Relaxed structures from a DFT study of an adlayer of CH3C on Mo(111)

They can include metastable forms and reference structures, such as a clean host or a free molecule. Learned potentials proposed many of the starting structures, and made any amorphous part.

A slab (C20H30Mo84), relaxed in rev-vdW-DF2 with the first 42 atoms held:
134
Lattice="11.7814 0 0 -5.8907 10.203 0 0 0 27.5" pbc="T T F"
Mo 9.257 0.486 6
Mo 1.683 1.943 6
Mo 5.891 3.401 6
Mo -1.683 4.859 6
Mo 2.525 6.316 6
Mo 6.732 7.774 6
Mo -0.841 9.231 6
Mo 6.732 0.972 6.909
Mo -0.841 2.429 6.909
Mo 3.366 3.887 6.909
Mo 7.574 5.344 6.909
Mo 0 6.802 6.909
Mo 4.208 8.26 6.909
Mo -3.366 9.717 6.909
Mo 0 0 7.818
Mo 4.208 1.458 7.818
Mo 8.415 2.915 7.818
Mo 0.842 4.373 7.818
Mo 5.049 5.83 7.818
Mo -2.525 7.288 7.818
Mo 1.683 8.745 7.818
Mo 9.257 0.486 8.727
Mo 1.683 1.943 8.727
Mo 5.891 3.401 8.727
Mo -1.683 4.859 8.727
Mo 2.525 6.316 8.727
Mo 6.732 7.774 8.727
Mo -0.841 9.231 8.727
Mo 6.732 0.972 9.636
Mo -0.841 2.429 9.636
Mo 3.366 3.887 9.636
Mo 7.574 5.344 9.636
Mo 0 6.802 9.636
Mo 4.208 8.26 9.636
Mo -3.366 9.717 9.636
Mo 0 0 10.545
Mo 4.208 1.458 10.545
Mo 8.415 2.915 10.545
Mo 0.842 4.373 10.545
Mo 5.049 5.83 10.545
Mo -2.525 7.288 10.545
Mo 1.683 8.745 10.545
Mo 5.899 3.396 11.447
Mo 6.748 7.77 11.446
Mo 9.259 0.487 11.462
Mo 1.678 1.964 11.452
Mo -1.685 4.849 11.456
Mo 2.517 6.319 11.462
Mo -0.849 9.226 11.455
Mo 7.588 5.327 12.346
Mo 6.722 0.944 12.391
Mo -0.857 2.418 12.36
Mo 3.363 3.902 12.357
Mo -0.01 6.779 12.375
Mo 4.22 8.267 12.357
Mo -3.364 9.712 12.38
Mo 0.045 0.043 13.257
Mo 4.167 1.533 13.253
Mo 0.797 4.395 13.328
Mo 5.086 5.842 13.262
Mo -2.499 7.26 13.344
Mo 1.684 8.744 13.284
Mo 8.398 2.863 13.358
Mo 5.898 3.379 14.23
Mo 2.518 6.36 14.245
Mo 6.779 7.737 14.209
Mo -0.832 9.14 14.239
Mo 9.249 0.415 14.276
Mo 1.633 1.948 14.255
Mo -1.726 4.798 14.254
Mo 6.522 0.871 15.046
Mo 3.315 4.076 15.03
Mo 4.392 8.332 14.971
Mo -3.219 9.793 15.005
Mo -0.888 2.329 15.149
Mo 7.573 5.237 15.139
Mo 0.054 6.862 15.223
Mo 8.382 2.686 15.836
Mo 4.079 1.74 15.878
Mo 0.725 4.347 15.866
Mo 5.102 5.752 15.869
Mo -2.667 7.127 15.882
Mo -5.778 10.152 15.929
Mo 1.88 8.603 16.014
C -1.183 5.476 16.238
C -1.26 9.999 16.226
C 8.142 0.539 16.315
C 2.166 2.844 16.313
C 5.072 3.668 16.264
C -4.346 8.539 16.27
C 3.48 7.1 16.373
C -0.719 1.485 17.009
C 7.534 5.451 17.039
C 0.786 7.373 17.103
C 5.447 3.078 17.605
H -2.028 4.059 17.641
C -1.205 4.792 17.568
H -1.484 8.309 17.612
C 6.771 8.552 17.623
C -1.298 9.409 17.62
C 8.369 0.035 17.72
H 5.296 1.959 17.703
C 2.298 2.18 17.663
C 3.613 6.466 17.74
H 5.859 9.271 17.726
H 3.138 1.424 17.765
H 6.537 3.186 17.782
H -0.269 4.17 17.782
H 1.414 1.568 17.892
H 4.52 5.786 17.879
H 6.307 7.585 17.869
H 2.286 9.107 17.88
H 9.408 0.129 18.046
H 2.762 5.825 18.006
H -0.351 9.536 18.173
H -2.105 9.848 18.237
H 4.894 3.534 18.447
H -1.257 5.477 18.429
H -4.339 8.867 18.445
H 7.687 0.496 18.458
C -0.899 1.757 18.484
H 2.482 2.911 18.471
C 7.542 5.491 18.538
H 3.763 7.237 18.52
C 0.645 7.099 18.573
H 9.881 2.145 18.748
H -0.188 2.525 18.84
H 0.927 6.068 18.848
H 7.768 6.492 18.944
H -0.391 7.23 18.93
H 8.305 4.814 18.963
H 6.576 5.185 18.982
H 11.06 0.866 19.118
H 1.273 7.771 19.192

A slab (C24H36Mo84), relaxed in rev-vdW-DF2 with the first 42 atoms held:
144
Lattice="11.7814 0 0 -5.8907 10.203 0 0 0 27.5" pbc="T T F"
Mo 9.257 0.486 6
Mo 1.683 1.943 6
Mo 5.891 3.401 6
Mo -1.683 4.859 6
Mo 2.525 6.316 6
Mo 6.732 7.774 6
Mo -0.841 9.231 6
Mo 6.732 0.972 6.909
Mo -0.841 2.429 6.909
Mo 3.366 3.887 6.909
Mo 7.574 5.344 6.909
Mo 0 6.802 6.909
Mo 4.208 8.26 6.909
Mo -3.366 9.717 6.909
Mo 0 0 7.818
Mo 4.208 1.458 7.818
Mo 8.415 2.915 7.818
Mo 0.842 4.373 7.818
Mo 5.049 5.83 7.818
Mo -2.525 7.288 7.818
Mo 1.683 8.745 7.818
Mo 9.257 0.486 8.727
Mo 1.683 1.943 8.727
Mo 5.891 3.401 8.727
Mo -1.683 4.859 8.727
Mo 2.525 6.316 8.727
Mo 6.732 7.774 8.727
Mo -0.841 9.231 8.727
Mo 6.732 0.972 9.636
Mo -0.841 2.429 9.636
Mo 3.366 3.887 9.636
Mo 7.574 5.344 9.636
Mo 0 6.802 9.636
Mo 4.208 8.26 9.636
Mo -3.366 9.717 9.636
Mo 0 0 10.545
Mo 4.208 1.458 10.545
Mo 8.415 2.915 10.545
Mo 0.842 4.373 10.545
Mo 5.049 5.83 10.545
Mo -2.525 7.288 10.545
Mo 1.683 8.745 10.545
Mo 5.888 3.406 11.443
Mo 6.722 7.77 11.43
Mo 9.24 0.486 11.461
Mo 1.677 1.934 11.454
Mo -1.661 4.85 11.463
Mo 2.512 6.325 11.464
Mo -0.837 9.233 11.456
Mo 7.597 5.376 12.317
Mo 0.025 6.811 12.35
Mo -3.372 9.688 12.326
Mo 6.733 0.976 12.416
Mo -0.829 2.401 12.362
Mo 3.351 3.871 12.388
Mo 4.195 8.271 12.374
Mo 4.168 1.403 13.277
Mo 8.453 2.921 13.271
Mo 0.855 4.348 13.31
Mo 5.005 5.865 13.267
Mo -2.498 7.264 13.281
Mo 1.672 8.761 13.321
Mo 5.851 10.163 13.306
Mo -1.628 4.868 14.116
Mo 5.986 3.578 14.152
Mo 6.703 7.748 14.191
Mo 9.268 0.541 14.329
Mo 1.628 1.826 14.277
Mo 2.465 6.325 14.286
Mo -0.854 9.162 14.275
Mo 3.518 3.702 15.027
Mo 7.625 5.38 15.019
Mo -3.4 9.484 15.027
Mo 6.527 1.295 15.062
Mo -0.834 2.398 15.142
Mo -0.041 6.756 15.163
Mo 4.088 8.32 15.188
Mo 4.9 5.937 15.801
Mo 3.968 1.152 15.933
Mo 8.606 3.127 15.922
Mo 0.982 4.227 15.93
Mo 1.62 9.1 15.934
C 5.272 2.808 16.102
Mo -2.448 7.028 16.144
C 8.262 1.018 16.232
C 2.866 5.325 16.228
Mo 6.041 9.919 16.238
C -0.304 9.961 16.23
C 2.281 2.497 16.26
C 5.874 7.772 16.265
C 8.494 5.112 16.898
C -0.539 3.232 16.964
C 3.104 8.379 17.017
C -3.372 9.242 16.956
C -0.692 6.665 17.077
C 5.581 3.163 17.556
H 6.543 3.694 17.626
C 2.332 5.416 17.627
C 6.105 7.125 17.598
C 8.59 1.305 17.667
C 2.454 2.108 17.705
H 5.776 6.025 17.687
C -0.058 9.588 17.662
H 1.355 4.839 17.823
H 7.176 7.056 17.797
H 0.895 8.973 17.829
H 9.55 0.842 17.942
H 3.363 1.447 17.926
H 8.741 2.421 17.884
H 2.067 6.439 17.889
C -0.042 0.092 18.001
H 1.6 1.499 18.032
H 4.812 3.811 18.017
H -0.828 8.928 18.055
H 5.668 2.273 18.208
H 5.949 0.258 18.327
H 7.791 1.034 18.377
H 2.627 2.967 18.372
H 3.01 4.987 18.389
C 8.39 5.197 18.411
H 5.6 7.635 18.425
C -3.221 9.076 18.444
C -0.644 3.189 18.451
C -0.387 6.632 18.548
C 3.309 8.286 18.496
H 7.34 5.083 18.742
H -2.348 8.47 18.731
H -1.272 2.381 18.846
H -1.059 4.126 18.845
H -3.051 6.153 18.849
H 0.497 7.235 18.813
H 3.69 7.312 18.843
H 4.051 9.037 18.795
H 0.351 3.08 18.92
H 8.951 4.406 18.931
H -0.161 5.616 18.898
H -4.089 8.583 18.901
H -3.107 10.041 18.97
H 2.392 8.49 19.083
H -1.215 6.989 19.186
C -0.04 0.183 19.48
H 10.771 0.534 19.878
H 0.727 0.882 19.868
H 6.043 9.404 19.953

A slab (C24H36Mo84), relaxed in rev-vdW-DF2 with the first 42 atoms held:
144
Lattice="11.7814 0 0 -5.8907 10.203 0 0 0 27.5" pbc="T T F"
Mo 9.257 0.486 6
Mo 1.683 1.943 6
Mo 5.891 3.401 6
Mo -1.683 4.859 6
Mo 2.525 6.316 6
Mo 6.732 7.774 6
Mo -0.841 9.231 6
Mo 6.732 0.972 6.909
Mo -0.841 2.429 6.909
Mo 3.366 3.887 6.909
Mo 7.574 5.344 6.909
Mo 0 6.802 6.909
Mo 4.208 8.26 6.909
Mo -3.366 9.717 6.909
Mo 0 0 7.818
Mo 4.208 1.458 7.818
Mo 8.415 2.915 7.818
Mo 0.842 4.373 7.818
Mo 5.049 5.83 7.818
Mo -2.525 7.288 7.818
Mo 1.683 8.745 7.818
Mo 9.257 0.486 8.727
Mo 1.683 1.943 8.727
Mo 5.891 3.401 8.727
Mo -1.683 4.859 8.727
Mo 2.525 6.316 8.727
Mo 6.732 7.774 8.727
Mo -0.841 9.231 8.727
Mo 6.732 0.972 9.636
Mo -0.841 2.429 9.636
Mo 3.366 3.887 9.636
Mo 7.574 5.344 9.636
Mo 0 6.802 9.636
Mo 4.208 8.26 9.636
Mo -3.366 9.717 9.636
Mo 0 0 10.545
Mo 4.208 1.458 10.545
Mo 8.415 2.915 10.545
Mo 0.842 4.373 10.545
Mo 5.049 5.83 10.545
Mo -2.525 7.288 10.545
Mo 1.683 8.745 10.545
Mo 5.881 3.402 11.448
Mo 6.729 7.772 11.439
Mo 9.242 0.489 11.463
Mo 1.674 1.934 11.453
Mo -1.666 4.847 11.45
Mo 2.519 6.331 11.465
Mo -0.844 9.239 11.454
Mo 7.587 5.369 12.317
Mo 0.023 6.815 12.333
Mo -3.377 9.7 12.345
Mo 6.728 0.981 12.42
Mo -0.824 2.391 12.35
Mo 3.349 3.879 12.388
Mo 4.201 8.275 12.379
Mo 4.152 1.412 13.288
Mo 8.444 2.907 13.275
Mo 0.865 4.353 13.302
Mo 5.014 5.873 13.278
Mo -2.507 7.267 13.293
Mo 1.672 8.77 13.311
Mo 5.867 10.175 13.314
Mo -1.622 4.804 14.049
Mo 5.967 3.574 14.158
Mo 6.716 7.763 14.212
Mo 9.259 0.551 14.338
Mo 1.625 1.867 14.285
Mo 2.473 6.333 14.294
Mo -0.878 9.204 14.27
Mo 3.491 3.732 15.042
Mo 7.642 5.351 15.012
Mo 6.492 1.303 15.087
Mo -0.807 2.425 15.147
Mo -0.046 6.767 15.06
Mo -3.413 9.47 15.105
Mo 4.092 8.341 15.179
Mo 4.926 5.971 15.816
Mo -2.448 6.907 15.898
Mo 1.605 9.09 15.916
Mo 3.918 1.173 15.982
Mo 8.643 3.137 15.962
Mo 0.889 4.377 16.036
C 5.242 2.818 16.111
C 8.231 1.034 16.23
C 2.898 5.35 16.248
C -0.337 9.944 16.237
C 2.244 2.573 16.278
C 5.877 7.832 16.259
Mo -5.759 9.987 16.27
C 8.608 5.047 16.948
C -0.31 6.081 16.897
C -0.608 3.204 16.997
C 3.09 8.364 16.997
C -3.506 9.514 17.037
C 5.594 3.158 17.558
H 6.575 3.655 17.606
H 5.926 6.043 17.619
C 6.19 7.165 17.559
C -0.095 9.44 17.626
C 8.535 1.283 17.677
C 2.441 2.192 17.722
C 2.445 5.39 17.679
H 7.274 7.138 17.706
H 0.879 8.832 17.753
H 3.347 1.521 17.937
H 8.686 2.394 17.92
H 1.552 4.707 17.928
H -0.842 8.706 17.922
C -0.047 0.082 18.047
H 9.486 0.808 17.963
H 4.859 3.827 18.044
H 2.118 6.381 17.988
H 1.592 1.595 18.085
H 5.67 2.258 18.2
H 5.871 0.03 18.392
H 7.719 1.002 18.364
H 2.649 3.047 18.38
H 3.205 5.006 18.386
C 8.371 5.179 18.442
C -0.396 6.353 18.373
H 5.698 7.622 18.427
C -0.7 3.101 18.479
C 3.303 8.259 18.475
C -3.263 9.243 18.493
H 7.308 5.032 18.706
H -1.348 6.801 18.7
H 0.386 7.072 18.667
H -2.315 8.72 18.684
H -1.288 2.251 18.841
H 3.809 7.338 18.803
H 3.942 9.092 18.792
H 0.3 3.026 18.942
H -1.155 4.001 18.911
H -3.137 6.158 18.878
H -4.05 8.622 18.942
H 8.917 4.421 19.027
H -0.235 5.47 19.009
H 2.367 8.332 19.063
H -3.222 10.165 19.1
C -0.063 0.138 19.526
H 10.743 0.485 19.914
H 0.697 0.831 19.936
H 6.012 9.351 19.985

A slab (C24H36Mo84), relaxed in rev-vdW-DF2 with the first 42 atoms held:
144
Lattice="11.7814 0 0 -5.8907 10.203 0 0 0 27.5" pbc="T T F"
Mo 9.257 0.486 6
Mo 1.683 1.943 6
Mo 5.891 3.401 6
Mo -1.683 4.859 6
Mo 2.525 6.316 6
Mo 6.732 7.774 6
Mo -0.841 9.231 6
Mo 6.732 0.972 6.909
Mo -0.841 2.429 6.909
Mo 3.366 3.887 6.909
Mo 7.574 5.344 6.909
Mo 0 6.802 6.909
Mo 4.208 8.26 6.909
Mo -3.366 9.717 6.909
Mo 0 0 7.818
Mo 4.208 1.458 7.818
Mo 8.415 2.915 7.818
Mo 0.842 4.373 7.818
Mo 5.049 5.83 7.818
Mo -2.525 7.288 7.818
Mo 1.683 8.745 7.818
Mo 9.257 0.486 8.727
Mo 1.683 1.943 8.727
Mo 5.891 3.401 8.727
Mo -1.683 4.859 8.727
Mo 2.525 6.316 8.727
Mo 6.732 7.774 8.727
Mo -0.841 9.231 8.727
Mo 6.732 0.972 9.636
Mo -0.841 2.429 9.636
Mo 3.366 3.887 9.636
Mo 7.574 5.344 9.636
Mo 0 6.802 9.636
Mo 4.208 8.26 9.636
Mo -3.366 9.717 9.636
Mo 0 0 10.545
Mo 4.208 1.458 10.545
Mo 8.415 2.915 10.545
Mo 0.842 4.373 10.545
Mo 5.049 5.83 10.545
Mo -2.525 7.288 10.545
Mo 1.683 8.745 10.545
Mo 5.889 3.397 11.431
Mo 6.714 7.774 11.434
Mo 9.248 0.487 11.47
Mo 1.669 1.945 11.464
Mo -1.651 4.844 11.465
Mo 2.502 6.328 11.467
Mo -0.837 9.232 11.45
Mo 7.605 5.366 12.32
Mo -3.379 9.701 12.316
Mo 6.741 0.956 12.399
Mo -0.828 2.403 12.389
Mo 3.353 3.871 12.379
Mo 0.017 6.798 12.359
Mo 4.177 8.286 12.392
Mo 4.985 5.871 13.241
Mo 4.172 1.411 13.262
Mo 8.46 2.911 13.265
Mo 0.852 4.357 13.349
Mo -2.491 7.265 13.26
Mo 1.661 8.763 13.342
Mo 5.833 10.186 13.33
Mo 5.987 3.51 14.109
Mo 6.685 7.816 14.182
Mo 1.645 1.859 14.304
Mo -1.606 4.832 14.27
Mo 2.49 6.336 14.283
Mo -0.861 9.196 14.255
Mo 9.259 0.514 14.367
Mo 7.522 5.443 14.895
Mo 3.575 3.7 15.019
Mo -3.42 9.554 14.997
Mo 6.564 1.178 15.053
Mo -0.056 6.798 15.145
Mo -0.793 2.397 15.208
Mo 4.051 8.332 15.276
Mo 8.536 3.101 15.805
Mo 4.978 5.955 15.763
Mo -2.546 7.234 15.866
Mo 3.987 1.169 15.965
Mo 1.083 4.269 15.976
C 5.36 2.79 16.088
Mo 1.486 8.837 16.128
C 8.271 0.992 16.246
C 2.966 5.335 16.201
C 2.346 2.535 16.29
C -2.764 5.116 16.327
C 5.877 7.808 16.295
Mo -5.738 9.95 16.292
C -0.312 9.981 16.293
C -0.334 3.197 17.023
C 0.289 7.091 17.024
C -3.369 9.399 16.952
C 3.158 8.496 17.138
C 5.751 3.236 17.498
H 6.694 3.827 17.5
H 6.085 5.909 17.513
C 6.247 7.048 17.548
C 8.676 1.363 17.635
C 2.55 2.13 17.729
C 2.603 5.403 17.657
H 7.326 7.1 17.728
H 8.853 2.493 17.767
C -2.549 5.544 17.757
C 0.012 9.839 17.759
H 9.655 0.929 17.9
H 3.496 1.516 17.943
H 1.641 4.851 17.932
H -2.454 6.659 17.932
H 4.986 3.874 17.978
H 2.43 6.43 17.968
H 1.037 9.35 17.985
C 0.034 0.089 18.067
H 1.731 1.473 18.053
H 5.921 2.397 18.196
H -1.627 5.14 18.169
H 6.019 0.611 18.257
H 3.353 4.927 18.316
H -0.686 9.233 18.332
H 7.919 1.16 18.411
H 2.687 2.985 18.408
H 8.381 5.251 18.4
H 5.712 7.379 18.45
C -3.156 9.176 18.426
C -0.453 3.162 18.513
C 0.168 6.95 18.519
C 3.442 8.544 18.601
H -2.222 8.639 18.65
H -1.343 2.65 18.913
H 0.422 2.647 18.936
H 0.226 5.903 18.852
H -0.796 7.319 18.907
H 4.507 8.542 18.85
H -3.96 8.575 18.877
H -0.425 4.163 18.979
H -3.117 10.111 19.012
H 0.946 7.495 19.08
H 2.974 7.701 19.144
H 3.019 9.454 19.065
C 0.044 0.169 19.544
H 10.852 0.518 19.932
H 0.811 0.866 19.935
H 6.131 9.39 20.015

A slab (C24H36Mo84), relaxed in rev-vdW-DF2 with the first 42 atoms held:
144
Lattice="11.7814 0 0 -5.8907 10.203 0 0 0 27.5" pbc="T T F"
Mo 9.257 0.486 6
Mo 1.683 1.943 6
Mo 5.891 3.401 6
Mo -1.683 4.859 6
Mo 2.525 6.316 6
Mo 6.732 7.774 6
Mo -0.841 9.231 6
Mo 6.732 0.972 6.909
Mo -0.841 2.429 6.909
Mo 3.366 3.887 6.909
Mo 7.574 5.344 6.909
Mo 0 6.802 6.909
Mo 4.208 8.26 6.909
Mo -3.366 9.717 6.909
Mo 0 0 7.818
Mo 4.208 1.458 7.818
Mo 8.415 2.915 7.818
Mo 0.842 4.373 7.818
Mo 5.049 5.83 7.818
Mo -2.525 7.288 7.818
Mo 1.683 8.745 7.818
Mo 9.257 0.486 8.727
Mo 1.683 1.943 8.727
Mo 5.891 3.401 8.727
Mo -1.683 4.859 8.727
Mo 2.525 6.316 8.727
Mo 6.732 7.774 8.727
Mo -0.841 9.231 8.727
Mo 6.732 0.972 9.636
Mo -0.841 2.429 9.636
Mo 3.366 3.887 9.636
Mo 7.574 5.344 9.636
Mo 0 6.802 9.636
Mo 4.208 8.26 9.636
Mo -3.366 9.717 9.636
Mo 0 0 10.545
Mo 4.208 1.458 10.545
Mo 8.415 2.915 10.545
Mo 0.842 4.373 10.545
Mo 5.049 5.83 10.545
Mo -2.525 7.288 10.545
Mo 1.683 8.745 10.545
Mo 1.676 1.935 11.446
Mo -1.663 4.852 11.446
Mo 6.724 7.768 11.438
Mo 9.248 0.493 11.467
Mo 5.881 3.405 11.455
Mo 2.526 6.335 11.465
Mo -0.85 9.239 11.457
Mo 7.592 5.37 12.344
Mo -3.376 9.692 12.337
Mo 6.726 0.983 12.413
Mo -0.822 2.392 12.395
Mo 3.361 3.88 12.38
Mo 0.031 6.828 12.37
Mo 4.2 8.277 12.376
Mo 4.14 1.413 13.28
Mo 8.437 2.907 13.267
Mo 0.896 4.359 13.29
Mo 5.022 5.871 13.283
Mo -2.52 7.266 13.291
Mo 1.673 8.789 13.308
Mo 5.87 10.17 13.309
Mo -1.615 4.825 14.058
Mo 1.632 1.84 14.246
Mo 5.977 3.588 14.168
Mo 6.702 7.757 14.211
Mo 9.261 0.539 14.336
Mo 2.476 6.345 14.285
Mo -0.897 9.212 14.281
Mo 3.484 3.737 15.024
Mo -0.051 6.772 15.048
Mo 6.447 1.301 15.069
Mo -0.791 2.482 15.131
Mo 7.735 5.343 15.082
Mo -3.43 9.464 15.097
Mo 4.077 8.35 15.186
Mo 4.949 5.984 15.812
Mo 8.655 3.048 15.919
Mo 0.846 4.424 15.934
Mo -2.404 6.975 15.88
Mo 1.581 9.097 15.928
Mo 3.86 1.193 15.995
C 5.219 2.819 16.11
C 8.186 0.999 16.215
C 2.157 2.6 16.233
C 2.925 5.368 16.213
Mo -5.797 10.041 16.207
C -0.376 9.953 16.237
C 5.876 7.875 16.262
C -0.61 5.724 16.93
C 3.081 8.415 17.012
C -3.531 9.612 17.024
C -1.37 4.387 17.108
C 8.892 4.862 17.065
C 5.583 3.182 17.547
H 6.551 3.702 17.576
C 2.456 5.468 17.633
H 5.924 6.096 17.62
C 6.223 7.21 17.552
C 8.493 1.277 17.66
C 2.385 2.287 17.689
H 7.315 7.163 17.674
C -0.126 9.557 17.66
H 0.869 8.998 17.822
C -0.13 0.338 17.944
H 3.31 1.639 17.917
H 8.624 2.386 17.891
H 1.566 4.816 17.889
H 2.142 6.478 17.892
H 9.442 0.807 17.953
H 4.84 3.841 18.035
H -0.86 8.847 18.043
H 1.554 1.696 18.094
H 5.686 2.295 18.202
H 0.383 7.183 18.199
H -1.196 2.55 18.304
H 2.598 3.167 18.309
C -0.368 6.396 18.284
H 5.832 0.211 18.352
H 7.676 1.009 18.35
C -0.935 3.607 18.37
H 3.213 5.113 18.359
H 5.761 7.665 18.44
H 0.161 3.612 18.476
C 8.348 4.995 18.494
H 7.288 5.254 18.514
C 3.354 8.336 18.481
C -3.337 9.33 18.486
H -1.287 6.862 18.685
H -2.464 8.687 18.681
H 4.102 9.097 18.74
H 3.772 7.371 18.809
H -4.199 8.813 18.931
H 2.708 0.04 19.09
H 8.431 4.056 19.07
H -0.017 5.702 19.066
H -2.908 5.765 19.088
H 2.459 8.523 19.107
H -1.339 4.014 19.312
C -0.174 0.518 19.418
H 10.603 0.827 19.765
H 0.529 1.289 19.786
H 5.957 9.783 19.954

A slab (C26H39Mo84), relaxed in rev-vdW-DF2 with the first 42 atoms held:
149
Lattice="11.7814 0 0 -5.8907 10.203 0 0 0 27.5" pbc="T T F"
Mo 9.257 0.486 6
Mo 1.683 1.943 6
Mo 5.891 3.401 6
Mo -1.683 4.859 6
Mo 2.525 6.316 6
Mo 6.732 7.774 6
Mo -0.841 9.231 6
Mo 6.732 0.972 6.909
Mo -0.841 2.429 6.909
Mo 3.366 3.887 6.909
Mo 7.574 5.344 6.909
Mo 0 6.802 6.909
Mo 4.208 8.26 6.909
Mo -3.366 9.717 6.909
Mo 0 0 7.818
Mo 4.208 1.458 7.818
Mo 8.415 2.915 7.818
Mo 0.842 4.373 7.818
Mo 5.049 5.83 7.818
Mo -2.525 7.288 7.818
Mo 1.683 8.745 7.818
Mo 9.257 0.486 8.727
Mo 1.683 1.943 8.727
Mo 5.891 3.401 8.727
Mo -1.683 4.859 8.727
Mo 2.525 6.316 8.727
Mo 6.732 7.774 8.727
Mo -0.841 9.231 8.727
Mo 6.732 0.972 9.636
Mo -0.841 2.429 9.636
Mo 3.366 3.887 9.636
Mo 7.574 5.344 9.636
Mo 0 6.802 9.636
Mo 4.208 8.26 9.636
Mo -3.366 9.717 9.636
Mo 0 0 10.545
Mo 4.208 1.458 10.545
Mo 8.415 2.915 10.545
Mo 0.842 4.373 10.545
Mo 5.049 5.83 10.545
Mo -2.525 7.288 10.545
Mo 1.683 8.745 10.545
Mo 9.234 0.474 11.436
Mo 1.682 1.954 11.449
Mo -1.672 4.865 11.448
Mo -0.847 9.243 11.447
Mo 5.897 3.406 11.472
Mo 2.529 6.303 11.471
Mo 6.734 7.772 11.454
Mo -0.82 2.387 12.336
Mo -3.372 9.739 12.344
Mo 6.676 0.968 12.387
Mo 3.389 3.882 12.388
Mo 7.584 5.342 12.4
Mo -0.007 6.803 12.377
Mo 4.218 8.223 12.369
Mo 4.186 1.481 13.331
Mo 8.395 2.908 13.258
Mo 0.902 4.377 13.302
Mo 5.062 5.818 13.309
Mo -2.543 7.388 13.274
Mo 1.629 8.699 13.269
Mo 5.887 10.186 13.275
Mo 9.184 0.435 14.021
Mo -1.586 4.686 14.122
Mo 1.685 1.969 14.227
Mo 2.521 6.363 14.294
Mo 6.779 7.81 14.275
Mo -0.904 9.269 14.304
Mo 5.968 3.373 14.351
Mo -0.911 2.292 15.006
Mo 6.766 0.929 15.101
Mo 7.976 5.423 15.06
Mo -0.264 6.731 15.053
Mo 4.162 8.335 15.061
Mo -3.519 9.825 15.146
Mo 3.474 3.954 15.206
Mo 11.499 0.03 15.819
Mo 8.441 2.574 15.923
Mo 1.008 4.371 15.918
Mo 5.357 5.752 15.89
Mo 1.733 8.828 15.941
C -1.862 5.602 16.131
C 2.193 2.596 16.249
C 6.898 4.066 16.207
C 1.444 6.458 16.202
C 7.062 7 16.236
C -0.483 8.463 16.232
Mo 3.997 1.465 16.253
Mo -2.589 7.62 16.41
C 4.118 4.689 17.02
C 3.63 9.624 17.033
C 8.3 0.549 17.08
C 9.842 1.028 17.108
C -3.357 9.925 17.092
H -1.531 3.766 17.265
C 1.313 2.566 17.445
H 0.332 3.181 17.375
C -1.675 4.851 17.444
H 0.87 1.562 17.508
C 7.014 3.678 17.643
H 5.33 6.651 17.629
C 6.419 7.059 17.588
C -0.062 8.703 17.641
C 1.665 6.134 17.652
H 1.08 8.777 17.806
H 7.982 3.119 17.875
H 1.683 5.031 17.885
H 6.254 8.093 17.907
C 4.465 1.48 18.005
H 6.204 3.006 17.954
H -0.813 5.213 18.037
H 2.644 6.471 18.008
H -0.48 9.641 18.026
H -2.553 4.952 18.101
H 3.957 7.809 18.131
H 6.532 0.977 18.176
C -2.545 7.435 18.201
H 7.112 4.543 18.324
H 0.871 6.523 18.307
H -0.302 7.866 18.304
C 3.875 8.878 18.346
C 7.578 0.758 18.409
H 1.782 2.837 18.407
H 6.961 6.508 18.371
C 10.357 1.42 18.505
C 4.041 4.545 18.509
H -1.324 2.507 18.618
C -3.709 9.981 18.556
H -0.432 0.988 18.694
H -4.511 9.272 18.822
H 1.862 0.776 18.893
H 3.214 3.917 18.878
H 4.962 4.093 18.9
H 4.801 9.181 18.86
H 7.965 1.605 18.988
H 3.964 5.521 19.022
H 3.061 8.989 19.08
H 1.7 10.095 19.088
H -2.853 9.723 19.19
H 9.726 1.066 19.329
C 4.594 1.488 19.482
C -2.487 7.264 19.662
H 5.384 2.186 19.819
H 4.865 0.495 19.89
H -2.233 6.221 19.929
H 3.66 1.802 19.981
H -1.718 7.911 20.129
H -3.449 7.503 20.154
